Relaxed structures from a DFT study of these cases:
- Mo(CO)6 adsorbed on a full inhibitor layer of benzenethiol (bound by PhSH + OH* → C6H5S* + H2O; 2.7 per nm²) on amorphous Al2O3 with 7.2 OH per nm²
- the reaction [C6H5S]* + Mo(CO)6 → [C6H5S]Mo(CO)5* + CO at a full inhibitor layer of benzenethiol (bound by PhSH + OH* → C6H5S* + H2O; 2.7 per nm²) on amorphous Al2O3 with 7.2 OH per nm²
- the reaction Mo(CO)6 → Mo(CO)5* + CO at a full inhibitor layer of benzenethiol (bound by PhSH + OH* → C6H5S* + H2O; 2.7 per nm²) on amorphous Al2O3 with 7.2 OH per nm²
- Mo(CO)6 adsorbed on a full inhibitor layer of benzenethiol (bound by PhSH + OH* → C6H5S* + H2O; 2.7 per nm²), less one molecule per cell, on amorphous Al2O3 with 7.2 OH per nm²
- the reaction [C6H5S]* + Mo(CO)6 → [C6H5S]Mo(CO)5* + CO at a full inhibitor layer of benzenethiol (bound by PhSH + OH* → C6H5S* + H2O; 2.7 per nm²), less one molecule per cell, on amorphous Al2O3 with 7.2 OH per nm²
- the reaction Mo(CO)6 → Mo(CO)5* + CO at a full inhibitor layer of benzenethiol (bound by PhSH + OH* → C6H5S* + H2O; 2.7 per nm²), less one molecule per cell, on amorphous Al2O3 with 7.2 OH per nm²

They can include metastable forms and reference structures, such as a clean host or a free molecule. Learned potentials proposed many of the starting structures, and made any amorphous part.

A slab (Al36C24H26MoO64S3), relaxed in r2SCAN+rVV10 with the first 52 atoms held:
154
Lattice="10.3634 0 0 -0.0736 10.699 0 0 0 30" pbc="T T F"
H 0.559 4.656 6
H 9.607 0.713 6.199
H 5.632 10.403 6.731
O 0.467 5.129 6.829
O 9.748 10.666 6.761
H 9.216 6.821 7.071
O 5.081 10.394 7.52
H 5.85 3.325 7.611
H 1.074 0.032 7.696
O 8.667 6.339 7.703
O 9.895 2.857 7.856
O 7.309 9.059 7.923
O 7.394 1.112 8.008
O 5.21 2.731 8.013
O 2.407 3.369 8.13
Al 9.449 4.684 8.081
Al 1.776 5.05 8.104
O 2.843 6.349 8.106
Al 8.641 10.293 8.097
O 1.708 0.529 8.281
Al 1.059 2.227 8.485
Al 5.694 1.061 8.626
O 7.882 4.029 8.639
O 9.609 8.793 8.656
Al 8.473 2.212 8.85
Al 5.698 9.097 8.78
Al 8.071 7.672 8.858
O 3.776 9.044 9.201
Al 3.864 3.176 9.336
O 0.419 4.942 9.326
O 9.387 0.712 9.424
Al 3.141 7.388 9.432
O 4.031 1.361 9.509
O 6.329 7.542 9.528
Al 2.936 10.63 9.5
O 5.972 10.427 9.972
Al 6.879 4.149 10.114
O 0.801 2.328 10.245
O 5.134 4.168 10.174
Al 10.305 8.272 10.16
O 1.593 7.613 10.329
O 9.011 7.104 10.36
O 7.605 2.534 10.503
O 2.728 4.054 10.619
Al 0.226 0.58 10.739
O 4.096 6.629 10.674
Al 0.954 4.024 10.781
O 1.936 10.629 10.955
O 7.274 5.504 11.122
Al 5.875 6.843 11.183
O 9.971 9.604 11.252
Al 4.009 4.947 11.604
Al 5.905 10.109 11.63
Al 8.883 5.934 11.708
O 10.044 4.541 11.948
Al 8.021 1.822 12.089
Al 1.995 7.259 12.072
O 9.741 1.308 12.238
O 6.393 8.447 12.191
O 4.397 10.537 12.445
O 6.88 0.564 12.579
O 2.475 5.643 12.564
O 5.235 5.978 12.618
O 0.281 7.438 12.668
Al 2.568 10.397 12.704
O 4.517 3.572 12.768
Al 10.094 9.137 12.896
O 2.752 8.523 13.033
O 7.662 3.12 13.202
O 2.291 1.436 13.322
O 8.602 5.935 13.517
O 0.888 10.212 13.557
Al 0.395 1.189 13.746
Al 3.481 2.597 13.825
Al 6.021 3.334 13.785
Al 9.63 4.366 13.808
Al 7.082 8.496 13.875
Al 5.356 0.251 13.978
O 8.829 8.634 13.972
Al 2.263 5.353 14.312
Al 5.146 6.136 14.323
O 0.255 2.901 14.381
Al 9.983 7.033 14.426
O 5.056 1.905 14.475
O 0.543 5.492 14.506
H 1.204 3.252 14.683
O 2.597 3.732 14.792
O 6.495 7.152 14.818
O 3.771 10.034 14.787
O 6.587 9.983 14.768
O 6.047 4.709 14.906
O 3.502 6.571 14.857
Al 2.88 8.336 14.883
O 9.415 0.883 15.023
Al 7.625 5.657 15.213
O 1.058 8.003 15.197
O 8.656 4.17 15.379
Al 8.012 0.032 15.693
H 3.634 10.446 15.663
Al 9.122 2.539 15.851
O 8.948 6.746 15.899
O 7.46 1.693 16.151
H 0.987 8.029 16.164
H 8.693 7.523 16.445
H 6.736 1.911 16.747
H 1.894 0.301 16.949
H 9.888 5.125 17.193
C 2.89 0.463 17.349
H 2.677 2.591 17.296
O 6.889 5.814 17.319
S 3.219 8.392 17.252
S 8.041 9.258 17.388
C 3.33 1.767 17.555
C 3.645 10.066 17.647
S 10.228 2.227 17.764
H 0.575 9.316 17.845
C 4.591 1.999 18.091
H 4.941 3.013 18.236
O 3.083 4.979 18.246
C 10.202 4.986 18.217
C 4.894 10.32 18.219
C 5.395 0.92 18.447
C 6.43 5.957 18.368
H 5.548 9.488 18.438
H 10.205 7.086 18.638
C 0.065 3.703 18.715
C 0.069 9.637 18.746
C 9.047 9.755 18.771
H 6.374 1.089 18.884
C 3.914 5.221 18.986
C 0.031 6.093 19.033
H 1.895 9.827 19.839
C 0.817 9.928 19.878
C 8.412 10.155 19.946
C 0.505 3.55 20.034
H 7.331 10.216 19.983
Mo 5.516 5.788 20.164
C 6.463 3.976 20.277
C 0.471 5.946 20.344
H 0.679 2.553 20.422
O 7.04 2.997 20.397
C 4.625 7.639 20.386
O 4.139 8.63 20.671
C 0.71 4.666 20.836
H 0.614 6.818 20.972
C 0.186 10.345 21.043
C 9.164 10.459 21.073
C 7.106 6.593 21.196
O 7.966 7.079 21.764
H 1.05 4.53 21.857
C 4.502 5.204 21.86
H 0.77 10.573 21.927
H 8.734 0.076 21.979
O 3.932 4.821 22.771

A slab (Al36C24H26MoO64S3), relaxed in r2SCAN+rVV10 with the first 52 atoms held:
154
Lattice="10.3634 0 0 -0.0736 10.699 0 0 0 30" pbc="T T F"
H 0.559 4.656 6
H 9.607 0.713 6.199
H 5.632 10.403 6.731
O 0.467 5.129 6.829
O 9.748 10.666 6.761
H 9.216 6.821 7.071
O 5.081 10.394 7.52
H 5.85 3.325 7.611
H 1.074 0.032 7.696
O 8.667 6.339 7.703
O 9.895 2.857 7.856
O 7.309 9.059 7.923
O 7.394 1.112 8.008
O 5.21 2.731 8.013
O 2.407 3.369 8.13
Al 9.449 4.684 8.081
Al 1.776 5.05 8.104
O 2.843 6.349 8.106
Al 8.641 10.293 8.097
O 1.708 0.529 8.281
Al 1.059 2.227 8.485
Al 5.694 1.061 8.626
O 7.882 4.029 8.639
O 9.609 8.793 8.656
Al 8.473 2.212 8.85
Al 5.698 9.097 8.78
Al 8.071 7.672 8.858
O 3.776 9.044 9.201
Al 3.864 3.176 9.336
O 0.419 4.942 9.326
O 9.387 0.712 9.424
Al 3.141 7.388 9.432
O 4.031 1.361 9.509
O 6.329 7.542 9.528
Al 2.936 10.63 9.5
O 5.972 10.427 9.972
Al 6.879 4.149 10.114
O 0.801 2.328 10.245
O 5.134 4.168 10.174
Al 10.305 8.272 10.16
O 1.593 7.613 10.329
O 9.011 7.104 10.36
O 7.605 2.534 10.503
O 2.728 4.054 10.619
Al 0.226 0.58 10.739
O 4.096 6.629 10.674
Al 0.954 4.024 10.781
O 1.936 10.629 10.955
O 7.274 5.504 11.122
Al 5.875 6.843 11.183
O 9.971 9.604 11.252
Al 4.009 4.947 11.604
Al 5.893 10.099 11.627
Al 8.887 5.929 11.696
O 10.06 4.544 11.952
Al 8.001 1.815 12.087
Al 1.997 7.269 12.084
O 9.731 1.316 12.23
O 6.393 8.449 12.199
O 4.391 10.543 12.444
O 6.876 0.542 12.574
O 2.483 5.653 12.575
O 5.233 5.981 12.625
O 0.29 7.441 12.684
Al 2.564 10.403 12.697
O 4.493 3.579 12.77
Al 10.096 9.132 12.9
O 2.744 8.54 13.053
O 7.589 3.111 13.162
O 2.293 1.434 13.322
O 8.624 5.939 13.491
O 0.881 10.222 13.554
Al 0.387 1.198 13.732
Al 3.479 2.594 13.83
Al 5.991 3.349 13.783
Al 9.704 4.382 13.806
Al 7.088 8.527 13.888
Al 5.375 0.264 13.968
O 8.839 8.621 13.989
Al 2.28 5.371 14.325
Al 5.133 6.166 14.334
O 0.299 2.907 14.371
O 5.057 1.912 14.475
O 0.562 5.519 14.525
Al 9.98 7.05 14.472
H 1.262 3.257 14.679
O 2.605 3.739 14.801
O 6.503 7.16 14.799
O 3.835 10.024 14.808
O 6.616 10.024 14.783
O 6.037 4.729 14.908
O 3.494 6.603 14.878
Al 2.869 8.373 14.914
O 9.402 0.908 15.004
Al 7.637 5.628 15.064
O 1.036 8.03 15.239
O 8.643 4.139 15.282
Al 8.029 0.056 15.742
H 3.784 10.393 15.711
Al 9.172 2.559 15.852
O 8.879 6.674 15.914
H 0.937 8.148 16.198
O 7.574 1.698 16.349
H 8.59 7.454 16.442
H 2.265 0.592 16.83
H 6.927 1.917 17.03
S 3.178 8.509 17.278
C 3.2 0.618 17.384
H 3.246 2.758 17.419
S 7.954 9.199 17.35
S 0.116 2.701 17.647
H 0.362 10.205 17.612
C 3.747 1.85 17.735
H 8.851 5.094 17.796
C 3.756 10.114 17.753
O 4.582 5.245 18.043
O 0.486 6.637 18.128
C 4.907 1.907 18.503
C 4.906 10.192 18.546
C 8.578 4.463 18.632
C -0.026 9.959 18.592
C 9.029 9.507 18.727
H 5.331 2.861 18.796
C 9.218 3.229 18.792
H 5.394 9.274 18.842
C 5.506 0.72 18.922
C 3.861 5.366 18.923
C 1.178 6.229 18.938
H 7.16 5.855 19.43
H 6.405 0.752 19.529
C 7.639 4.89 19.564
H 1.79 10.466 19.602
C 0.777 10.101 19.716
C 8.901 2.43 19.894
H 9.4 1.478 20.025
C 8.532 9.188 19.994
H 7.515 8.829 20.097
C 2.011 3.612 20.396
Mo 2.476 5.621 20.417
O 1.826 2.492 20.516
C 7.33 4.098 20.665
C 3.098 7.556 20.683
C 7.965 2.871 20.824
O 3.493 8.602 20.918
C 0.287 9.782 20.976
C 9.344 9.323 21.112
H 6.613 4.438 21.402
H 7.735 2.249 21.682
C 0.943 5.925 21.754
H 0.92 9.896 21.847
C 3.775 5.14 21.92
H 8.953 9.067 22.09
O 0.072 6.108 22.469
O 4.485 4.89 22.782

A slab (Al36C24H26MoO64S3), relaxed in r2SCAN+rVV10 with the first 52 atoms held:
154
Lattice="10.3634 0 0 -0.0736 10.699 0 0 0 30" pbc="T T F"
H 0.559 4.656 6
H 9.607 0.713 6.199
H 5.632 10.403 6.731
O 0.467 5.129 6.829
O 9.748 10.666 6.761
H 9.216 6.821 7.071
O 5.081 10.394 7.52
H 5.85 3.325 7.611
H 1.074 0.032 7.696
O 8.667 6.339 7.703
O 9.895 2.857 7.856
O 7.309 9.059 7.923
O 7.394 1.112 8.008
O 5.21 2.731 8.013
O 2.407 3.369 8.13
Al 9.449 4.684 8.081
Al 1.776 5.05 8.104
O 2.843 6.349 8.106
Al 8.641 10.293 8.097
O 1.708 0.529 8.281
Al 1.059 2.227 8.485
Al 5.694 1.061 8.626
O 7.882 4.029 8.639
O 9.609 8.793 8.656
Al 8.473 2.212 8.85
Al 5.698 9.097 8.78
Al 8.071 7.672 8.858
O 3.776 9.044 9.201
Al 3.864 3.176 9.336
O 0.419 4.942 9.326
O 9.387 0.712 9.424
Al 3.141 7.388 9.432
O 4.031 1.361 9.509
O 6.329 7.542 9.528
Al 2.936 10.63 9.5
O 5.972 10.427 9.972
Al 6.879 4.149 10.114
O 0.801 2.328 10.245
O 5.134 4.168 10.174
Al 10.305 8.272 10.16
O 1.593 7.613 10.329
O 9.011 7.104 10.36
O 7.605 2.534 10.503
O 2.728 4.054 10.619
Al 0.226 0.58 10.739
O 4.096 6.629 10.674
Al 0.954 4.024 10.781
O 1.936 10.629 10.955
O 7.274 5.504 11.122
Al 5.875 6.843 11.183
O 9.971 9.604 11.252
Al 4.009 4.947 11.604
Al 5.895 10.099 11.627
Al 8.887 5.928 11.696
O 10.06 4.544 11.952
Al 8.002 1.815 12.087
Al 1.997 7.269 12.084
O 9.732 1.317 12.229
O 6.394 8.449 12.198
O 4.392 10.543 12.442
O 6.878 0.542 12.575
O 2.483 5.653 12.575
O 5.233 5.981 12.625
O 0.29 7.443 12.686
Al 2.566 10.403 12.7
O 4.494 3.58 12.769
Al 10.095 9.133 12.9
O 2.745 8.538 13.053
O 7.591 3.112 13.163
O 2.292 1.437 13.319
O 8.624 5.939 13.492
O 0.881 10.222 13.555
Al 0.387 1.198 13.73
Al 3.477 2.596 13.828
Al 5.991 3.349 13.782
Al 9.702 4.383 13.807
Al 7.087 8.526 13.887
Al 5.372 0.265 13.966
O 8.838 8.623 13.989
Al 2.279 5.371 14.326
Al 5.132 6.166 14.334
O 0.297 2.906 14.371
O 5.056 1.914 14.474
O 0.561 5.519 14.526
Al 9.98 7.05 14.473
H 1.259 3.257 14.68
O 2.605 3.74 14.802
O 6.503 7.159 14.799
O 3.815 10.039 14.799
O 6.609 10.021 14.782
O 6.037 4.729 14.908
O 3.494 6.603 14.879
Al 2.868 8.376 14.914
O 9.398 0.907 14.997
Al 7.637 5.629 15.065
O 1.038 8.031 15.241
O 8.643 4.139 15.286
Al 8.027 0.054 15.737
H 3.748 10.424 15.694
Al 9.169 2.555 15.849
O 8.878 6.676 15.914
H 0.943 8.129 16.202
O 7.57 1.696 16.344
H 8.583 7.46 16.436
H 2.298 0.603 16.837
H 6.922 1.912 17.025
S 3.197 8.511 17.275
S 7.951 9.197 17.344
C 3.236 0.621 17.386
H 3.301 2.76 17.42
S 0.122 2.673 17.638
H 0.379 10.158 17.596
C 3.794 1.848 17.738
H 8.876 5.083 17.825
C 3.782 10.111 17.755
O 4.705 5.249 18.04
O 0.637 6.482 17.967
C 4.953 1.895 18.508
C -0.011 9.915 18.577
C 4.929 10.18 18.554
C 8.614 4.448 18.662
C 9.037 9.484 18.716
H 5.386 2.845 18.802
C 9.245 3.207 18.802
C 1.291 6.121 18.83
C 5.538 0.703 18.931
C 3.966 5.341 18.909
H 5.407 9.257 18.852
H 6.435 0.728 19.542
H 7.224 5.847 19.496
C 7.695 4.877 19.613
H 1.818 10.385 19.581
C 0.799 10.038 19.698
C 8.939 2.404 19.905
H 9.431 1.446 20.02
C 8.54 9.172 19.985
H 7.517 8.831 20.091
C 2.089 3.551 20.347
Mo 2.539 5.565 20.368
O 1.9 2.433 20.472
C 7.396 4.08 20.713
C 3.127 7.507 20.651
C 8.022 2.845 20.852
O 3.51 8.555 20.9
C 0.308 9.725 20.96
C 9.358 9.29 21.101
H 6.696 4.421 21.464
C 0.954 5.854 21.646
H 7.799 2.217 21.708
H 0.948 9.824 21.829
C 3.805 5.105 21.906
H 8.967 9.037 22.079
O 0.052 6.032 22.323
O 4.502 4.86 22.78

A slab (Al36C18H26O58S3), relaxed in r2SCAN+rVV10 with the first 52 atoms held:
141
Lattice="10.3634 0 0 -0.0736 10.699 0 0 0 30" pbc="T T F"
H 0.559 4.656 6
H 9.607 0.713 6.199
H 5.632 10.403 6.731
O 0.467 5.129 6.829
O 9.748 10.666 6.761
H 9.216 6.821 7.071
O 5.081 10.394 7.52
H 5.85 3.325 7.611
H 1.074 0.032 7.696
O 8.667 6.339 7.703
O 9.895 2.857 7.856
O 7.309 9.059 7.923
O 7.394 1.112 8.008
O 5.21 2.731 8.013
O 2.407 3.369 8.13
Al 9.449 4.684 8.081
Al 1.776 5.05 8.104
O 2.843 6.349 8.106
Al 8.641 10.293 8.097
O 1.708 0.529 8.281
Al 1.059 2.227 8.485
Al 5.694 1.061 8.626
O 7.882 4.029 8.639
O 9.609 8.793 8.656
Al 8.473 2.212 8.85
Al 5.698 9.097 8.78
Al 8.071 7.672 8.858
O 3.776 9.044 9.201
Al 3.864 3.176 9.336
O 0.419 4.942 9.326
O 9.387 0.712 9.424
Al 3.141 7.388 9.432
O 4.031 1.361 9.509
O 6.329 7.542 9.528
Al 2.936 10.63 9.5
O 5.972 10.427 9.972
Al 6.879 4.149 10.114
O 0.801 2.328 10.245
O 5.134 4.168 10.174
Al 10.305 8.272 10.16
O 1.593 7.613 10.329
O 9.011 7.104 10.36
O 7.605 2.534 10.503
O 2.728 4.054 10.619
Al 0.226 0.58 10.739
O 4.096 6.629 10.674
Al 0.954 4.024 10.781
O 1.936 10.629 10.955
O 7.274 5.504 11.122
Al 5.875 6.843 11.183
O 9.971 9.604 11.252
Al 4.009 4.947 11.604
Al 5.885 10.103 11.63
Al 8.89 5.93 11.699
O 10.057 4.54 11.95
Al 8.002 1.816 12.088
Al 1.995 7.267 12.081
O 9.731 1.315 12.234
O 6.387 8.452 12.203
O 4.385 10.541 12.462
O 6.869 0.548 12.573
O 2.486 5.653 12.574
O 5.236 5.979 12.624
O 0.28 7.428 12.664
Al 2.556 10.4 12.685
O 4.501 3.576 12.774
Al 10.098 9.123 12.897
O 2.736 8.543 13.051
O 7.602 3.113 13.169
O 2.304 1.42 13.338
O 8.62 5.931 13.497
O 0.877 10.221 13.549
Al 0.385 1.194 13.741
Al 3.487 2.586 13.833
Al 5.999 3.345 13.789
Al 9.695 4.369 13.805
Al 7.091 8.527 13.889
Al 5.385 0.254 13.981
O 8.84 8.61 13.98
Al 2.279 5.366 14.323
Al 5.139 6.165 14.33
O 0.302 2.904 14.369
O 5.065 1.906 14.482
O 0.56 5.512 14.516
Al 9.975 7.039 14.456
H 1.267 3.255 14.674
O 2.607 3.735 14.795
O 6.507 7.16 14.807
O 6.645 10.03 14.784
O 6.041 4.729 14.915
O 3.498 6.597 14.875
Al 2.864 8.358 14.916
O 3.919 9.945 14.854
O 9.419 0.909 15.031
Al 7.644 5.627 15.082
O 1.02 8.025 15.196
O 8.651 4.139 15.298
Al 8.038 0.062 15.761
H 3.915 10.255 15.779
Al 9.189 2.562 15.88
O 8.892 6.688 15.917
H 0.921 8.214 16.146
O 7.579 1.704 16.362
H 8.604 7.469 16.444
H 2.149 0.556 16.745
H 6.951 1.92 17.06
C 3.057 0.594 17.34
H 3.125 2.734 17.322
S 2.994 8.487 17.302
S 7.957 9.217 17.383
C 3.608 1.828 17.669
S 0.094 2.73 17.696
H 0.355 10.203 17.74
H 9.329 5.383 17.81
C 3.586 10.094 17.761
C 4.756 1.895 18.453
C 8.803 4.782 18.539
C 4.728 10.18 18.567
H 5.181 2.855 18.724
C 9.158 3.439 18.695
C 10.253 10.087 18.71
C 8.934 9.656 18.801
C 5.34 0.715 18.909
H 5.201 9.264 18.894
H 7.523 6.376 19.177
C 7.79 5.333 19.314
H 6.234 0.753 19.522
C 8.508 2.666 19.66
H 1.702 0.026 19.775
H 8.799 1.631 19.798
C 0.607 10.376 19.863
H 7.319 9.149 20.128
C 8.342 9.497 20.057
C 7.135 4.559 20.267
C 7.507 3.231 20.443
H 6.347 4.99 20.874
C 0.019 10.224 21.112
H 7.013 2.625 21.195
C 9.068 9.779 21.206
H 0.583 10.45 22.009
H 8.603 9.651 22.176

A slab (Al36C24H26MoO64S3), relaxed in r2SCAN+rVV10 with the first 52 atoms held:
154
Lattice="10.3634 0 0 -0.0736 10.699 0 0 0 30" pbc="T T F"
H 0.559 4.656 6
H 9.607 0.713 6.199
H 5.632 10.403 6.731
O 0.467 5.129 6.829
O 9.748 10.666 6.761
H 9.216 6.821 7.071
O 5.081 10.394 7.52
H 5.85 3.325 7.611
H 1.074 0.032 7.696
O 8.667 6.339 7.703
O 9.895 2.857 7.856
O 7.309 9.059 7.923
O 7.394 1.112 8.008
O 5.21 2.731 8.013
O 2.407 3.369 8.13
Al 9.449 4.684 8.081
Al 1.776 5.05 8.104
O 2.843 6.349 8.106
Al 8.641 10.293 8.097
O 1.708 0.529 8.281
Al 1.059 2.227 8.485
Al 5.694 1.061 8.626
O 7.882 4.029 8.639
O 9.609 8.793 8.656
Al 8.473 2.212 8.85
Al 5.698 9.097 8.78
Al 8.071 7.672 8.858
O 3.776 9.044 9.201
Al 3.864 3.176 9.336
O 0.419 4.942 9.326
O 9.387 0.712 9.424
Al 3.141 7.388 9.432
O 4.031 1.361 9.509
O 6.329 7.542 9.528
Al 2.936 10.63 9.5
O 5.972 10.427 9.972
Al 6.879 4.149 10.114
O 0.801 2.328 10.245
O 5.134 4.168 10.174
Al 10.305 8.272 10.16
O 1.593 7.613 10.329
O 9.011 7.104 10.36
O 7.605 2.534 10.503
O 2.728 4.054 10.619
Al 0.226 0.58 10.739
O 4.096 6.629 10.674
Al 0.954 4.024 10.781
O 1.936 10.629 10.955
O 7.274 5.504 11.122
Al 5.875 6.843 11.183
O 9.971 9.604 11.252
Al 4.009 4.947 11.604
Al 5.965 10.067 11.613
Al 8.884 5.919 11.719
O 10.061 4.54 11.951
Al 8.033 1.802 12.08
Al 1.984 7.303 12.125
O 9.74 1.244 12.226
O 6.405 8.419 12.19
O 4.439 10.523 12.356
O 6.901 0.537 12.574
O 2.517 5.706 12.638
O 5.216 5.986 12.631
Al 2.649 10.461 12.614
O 4.485 3.591 12.728
O 0.265 7.457 12.705
Al 10.037 9.143 12.915
O 7.652 3.12 13.14
O 2.671 8.615 13.104
O 2.223 1.455 13.152
O 8.596 5.908 13.519
Al 3.472 2.534 13.683
Al 6.025 3.347 13.708
O 0.894 10.167 13.699
Al 0.327 1.199 13.771
Al 9.623 4.313 13.843
Al 5.377 0.289 13.9
Al 7.022 8.456 13.913
O 8.77 8.624 13.981
O 5.067 1.937 14.357
O 0.137 2.838 14.403
Al 2.243 5.332 14.361
Al 5.104 6.061 14.353
Al 9.901 6.973 14.445
O 0.529 5.466 14.524
O 3.622 10.437 14.636
O 2.499 3.6 14.698
H 1.541 3.235 14.763
O 6.437 7.106 14.83
Al 2.147 9.149 14.842
O 6.488 9.964 14.769
O 9.27 0.822 14.919
O 6.051 4.648 14.865
O 3.569 6.103 15.21
Al 7.578 5.591 15.261
O 0.86 7.959 15.318
H 3.369 0.277 15.401
O 8.594 4.119 15.377
Al 7.863 10.698 15.707
Al 9.145 2.491 15.794
O 8.871 6.677 15.909
C 3.725 8.519 16.125
H 0.551 8.258 16.19
O 7.473 1.639 16.281
H 8.618 7.39 16.531
S 1.528 10.653 16.563
O 4.662 8.64 16.742
H 6.749 1.939 16.838
O 4.63 2.489 17.058
C 4.135 3.527 17.085
O 6.726 5.783 17.286
S 8.46 9.272 17.318
C 5.576 5.665 17.484
S 0.078 2.494 17.649
Mo 3.642 5.423 17.588
C 1.508 5.532 17.666
H 4.252 0.332 17.768
O 0.445 5.856 17.9
H 7.73 3.686 17.997
C 2.134 10.56 18.228
C 3.529 0.162 18.551
C 3.484 7.094 18.756
H 8.526 0.997 18.89
C 8.288 3.76 18.922
C 7.721 9.678 18.883
C 9.599 3.283 18.977
H 0.18 10.123 18.996
H 6.939 7.696 19.173
C 1.208 10.342 19.249
C 7.995 0.237 19.448
C 3.719 4.616 19.365
O 3.484 7.845 19.62
C 7.083 8.675 19.613
C 3.915 0.281 19.877
C 7.698 4.347 20.035
H 6.678 4.709 19.972
H 4.941 0.533 20.11
H 0.954 3.019 20.243
C 10.303 3.4 20.184
O 3.78 4.113 20.399
C 1.605 10.446 20.576
C 7.572 0.487 20.748
C 2.99 0.08 20.894
C 6.669 8.933 20.914
H 7.743 1.468 21.177
C 8.404 4.468 21.225
C 9.711 3.99 21.29
H 0.874 10.283 21.36
H 6.175 8.151 21.478
C 6.882 10.182 21.487
H 3.292 0.18 21.93
H 7.944 4.928 22.091
H 10.276 4.077 22.211
H 6.561 10.373 22.504

A slab (Al36C23H26MoO63S3), relaxed in r2SCAN+rVV10 with the first 52 atoms held:
152
Lattice="10.3634 0 0 -0.0736 10.699 0 0 0 30" pbc="T T F"
H 0.559 4.656 6
H 9.607 0.713 6.199
H 5.632 10.403 6.731
O 0.467 5.129 6.829
O 9.748 10.666 6.761
H 9.216 6.821 7.071
O 5.081 10.394 7.52
H 5.85 3.325 7.611
H 1.074 0.032 7.696
O 8.667 6.339 7.703
O 9.895 2.857 7.856
O 7.309 9.059 7.923
O 7.394 1.112 8.008
O 5.21 2.731 8.013
O 2.407 3.369 8.13
Al 9.449 4.684 8.081
Al 1.776 5.05 8.104
O 2.843 6.349 8.106
Al 8.641 10.293 8.097
O 1.708 0.529 8.281
Al 1.059 2.227 8.485
Al 5.694 1.061 8.626
O 7.882 4.029 8.639
O 9.609 8.793 8.656
Al 8.473 2.212 8.85
Al 5.698 9.097 8.78
Al 8.071 7.672 8.858
O 3.776 9.044 9.201
Al 3.864 3.176 9.336
O 0.419 4.942 9.326
O 9.387 0.712 9.424
Al 3.141 7.388 9.432
O 4.031 1.361 9.509
O 6.329 7.542 9.528
Al 2.936 10.63 9.5
O 5.972 10.427 9.972
Al 6.879 4.149 10.114
O 0.801 2.328 10.245
O 5.134 4.168 10.174
Al 10.305 8.272 10.16
O 1.593 7.613 10.329
O 9.011 7.104 10.36
O 7.605 2.534 10.503
O 2.728 4.054 10.619
Al 0.226 0.58 10.739
O 4.096 6.629 10.674
Al 0.954 4.024 10.781
O 1.936 10.629 10.955
O 7.274 5.504 11.122
Al 5.875 6.843 11.183
O 9.971 9.604 11.252
Al 4.009 4.947 11.604
Al 5.968 10.09 11.634
Al 8.883 5.911 11.72
O 10.064 4.533 11.95
Al 8.038 1.8 12.086
Al 1.989 7.312 12.119
O 9.761 1.256 12.23
O 6.395 8.424 12.197
O 4.447 10.531 12.437
O 6.944 0.516 12.583
O 2.514 5.707 12.614
O 5.223 5.976 12.62
Al 2.659 10.455 12.56
O 0.276 7.46 12.699
O 4.484 3.566 12.763
Al 10.028 9.138 12.902
O 2.637 8.665 13.07
O 7.648 3.104 13.157
O 2.283 1.383 13.256
O 8.616 5.907 13.517
O 0.852 10.175 13.704
Al 0.312 1.205 13.796
Al 3.49 2.522 13.762
Al 6.027 3.307 13.751
Al 9.642 4.32 13.852
Al 7.043 8.45 13.913
Al 5.337 0.204 14.022
O 8.787 8.608 13.972
Al 2.262 5.35 14.342
Al 5.138 6.07 14.341
O 5.052 1.882 14.432
O 0.163 2.849 14.416
Al 9.922 6.974 14.426
O 0.55 5.472 14.518
O 2.52 3.626 14.741
H 1.561 3.263 14.809
O 6.475 7.1 14.834
Al 2.072 9.252 14.809
O 6.539 9.938 14.803
O 9.279 0.844 14.934
O 6.062 4.643 14.869
O 3.761 10.116 14.868
O 3.575 6.197 15.115
Al 7.602 5.599 15.307
O 0.937 7.948 15.307
O 8.623 4.136 15.384
Al 7.959 0.006 15.721
H 3.58 10.58 15.723
Al 9.132 2.503 15.814
O 8.922 6.717 15.911
O 7.412 1.659 16.191
H 0.635 8.169 16.201
H 8.682 7.495 16.462
S 1.696 0.026 16.591
H 6.67 1.947 16.729
O 6.883 5.695 17.237
S 8.696 9.418 17.344
O 4.373 2.864 17.365
C 4.017 3.958 17.354
C 5.723 5.863 17.359
Mo 3.795 5.975 17.43
C 4.14 8.011 17.53
O 4.555 9.073 17.601
C 1.676 5.894 17.668
S 10.275 2.429 17.753
O 0.585 5.842 17.978
H 7.434 3.316 18.105
H 0.82 8.337 18.136
C 1.81 10.242 18.284
H 7.409 0.872 18.745
C 7.57 9.433 18.717
H 2.84 1.396 18.785
C 1.34 9.029 18.78
C 9.388 3.305 19.002
C 8.021 3.585 18.973
H 7.744 7.311 19.037
C 2.483 0.448 19.163
C 7.041 10.631 19.196
C 3.86 5.888 19.395
C 7.291 8.236 19.374
C 7.399 4.228 20.037
H 6.335 4.434 19.986
C 10.115 3.687 20.139
C 1.491 8.704 20.123
H 0.813 3.47 20.18
C 6.18 10.618 20.284
C 2.613 0.128 20.507
O 3.889 5.828 20.545
H 1.122 7.751 20.484
C 6.438 8.236 20.471
H 5.841 0.855 20.644
C 5.864 9.421 20.917
H 6.222 7.302 20.975
C 2.091 9.604 20.994
H 3.076 0.842 21.179
C 9.493 4.33 21.197
C 8.128 4.607 21.155
H 5.186 9.413 21.761
H 7.643 5.107 21.984
H 2.2 9.358 22.043
H 10.078 4.617 22.063
